Relaxed crystal structures

Sr3SnN (Pm-3m), relaxed in PBE:
{"group": "Pm-3m", "cell": {"a": 5.258}, "sites": [["Sr", "3c", 0, 0.5, 0.5], ["Sn", "1a", 0, 0, 0], ["N", "1b", 0.5, 0.5, 0.5]]}

SrCuBi (P63/mmc), relaxed in PBE:
{"group": "P6_3/mmc", "cell": {"a": 4.677, "c": 8.974}, "sites": [["Sr", "2a", 0, 0, 0], ["Cu", "2c", "1/3", "2/3", 0.25], ["Bi", "2d", "1/3", "2/3", 0.75]]}

LiSr2AlSn2 (Pmc21), relaxed in PBE:
{"group": "Pmc2_1", "cell": {"a": 4.865, "b": 8.509, "c": 8.074}, "sites": [["Sr", "2a", 0, 0.4532, 0.012], ["Sr", "2b", 0.5, 0.0516, 1.0111], ["Al", "2a", 0, 0.8336, 0.1731], ["Li", "2b", 0.5, 0.6799, 0.8498], ["Sn", "2a", 0, 0.1499, 0.3041], ["Sn", "2b", 0.5, 0.3435, 0.728]]}

SrSnP (P4/nmm), relaxed in PBE:
{"group": "P4/nmm", "origin": 2, "cell": {"a": 4.39, "c": 9.045}, "sites": [["Sr", "2c", 0.25, 0.25, 0.6662], ["Sn", "2c", 0.25, 0.25, 0.0525], ["P", "2c", 0.25, 0.25, 0.3271]]}

Sr6Sn2NH (Fm-3m), relaxed in PBE:
{"group": "Fm-3m", "cell": {"a": 10.527}, "sites": [["Sr", "24e", 0.241, 0, 0], ["Sn", "8c", 0.25, 0.25, 0.25], ["N", "4a", 0, 0, 0], ["H", "4b", 0.5, 0.5, 0.5]]}

Sr6Sn2NF (Fm-3m), relaxed in PBE:
{"group": "Fm-3m", "cell": {"a": 10.499}, "sites": [["Sr", "24e", 0.2413, 0, 0], ["Sn", "8c", 0.25, 0.25, 0.25], ["N", "4a", 0, 0, 0], ["F", "4b", 0.5, 0.5, 0.5]]}
